Relaxed surfaces of CaGa2O4 (Fd-3m)

Miller indices refer to the conventional cell with roughly a = 8.7 Å. A slab's termination, or an adsorbate's site, needn't be the most stable one. Unless it was free, the lattice is the bulk crystal's, which may come from another functional.

A (100) slab (12 Ca, 24 Ga and 48 O atoms), relaxed in r2SCAN:
84
Lattice="8.6886 0 0 0 8.6886 0 0 0 28.0529" pbc="T T F"
Ca 1.552 8.064 7.6
O 3.671 5.048 7.682
O 1.478 1.528 7.935
O 3.656 8.235 8.23
O 0.343 4.019 8.366
Ga 2.12 4.562 8.534
Ga 4.25 6.561 8.538
Ga 8.67 2.225 8.631
O 6.784 1.818 8.663
O 6.058 6.968 8.709
Ga 6.699 8.662 8.945
O 1.601 6.275 9.037
O 8.48 8.236 8.966
Ca 3.225 1.405 9.342
Ca 7.874 5.719 9.308
O 2.735 3.681 10.08
O 3.95 6.097 10.473
O 8.602 1.997 10.586
O 6.402 4.261 10.726
Ga 6.617 2.22 10.772
Ga 4.444 4.18 10.772
Ga 2.093 6.756 10.768
O 6.751 0.225 10.873
O 4.7 2.161 10.904
Ga 0.059 8.675 10.868
O 2.097 8.665 10.9
O 0.1 6.627 11.137
Ca 1.238 3.315 11.729
Ca 5.352 7.436 11.665
O 4.512 4.154 12.68
O 2.154 6.691 12.719
O 6.483 2.469 12.755
O 0.302 8.571 12.846
Ga 2.285 0.039 12.94
Ga 4.468 2.119 12.896
Ga 6.58 4.392 12.886
Ga 0.021 6.546 12.999
O 4.336 0.123 13.092
O 2.451 2.032 13.059
O 8.61 4.491 13.078
O 6.643 6.349 13.092
Ca 7.589 1.081 14.001
Ca 3.358 5.426 14.001
O 2.451 0.131 14.943
O 4.336 2.039 14.91
O 6.643 4.502 14.91
O 8.61 6.36 14.924
Ga 0.021 4.305 15.003
Ga 4.468 0.044 15.107
Ga 2.285 2.123 15.062
Ga 6.58 6.459 15.117
O 0.302 2.28 15.157
O 6.483 8.382 15.247
O 2.154 4.16 15.284
O 4.512 6.697 15.322
Ca 5.352 3.415 16.338
Ca 1.238 7.536 16.274
O 0.1 4.224 16.865
O 4.7 0.002 17.099
O 6.751 1.938 17.129
Ga 0.059 2.176 17.134
O 2.097 2.186 17.102
Ga 2.093 4.095 17.235
Ga 4.444 6.671 17.23
Ga 6.617 8.631 17.23
O 6.402 6.59 17.276
O 8.602 0.166 17.416
O 3.95 4.754 17.53
O 2.735 7.17 17.922
Ca 3.225 0.758 18.661
Ca 7.874 5.132 18.694
O 8.48 2.615 19.036
O 1.601 4.576 18.965
Ga 6.699 2.189 19.058
O 6.784 0.344 19.339
O 6.058 3.883 19.293
Ga 8.67 8.626 19.372
Ga 4.25 4.291 19.464
Ga 2.12 6.289 19.468
O 0.343 6.832 19.636
O 3.656 2.616 19.772
O 1.478 0.634 20.068
O 3.671 5.803 20.32
Ca 1.552 2.787 20.403
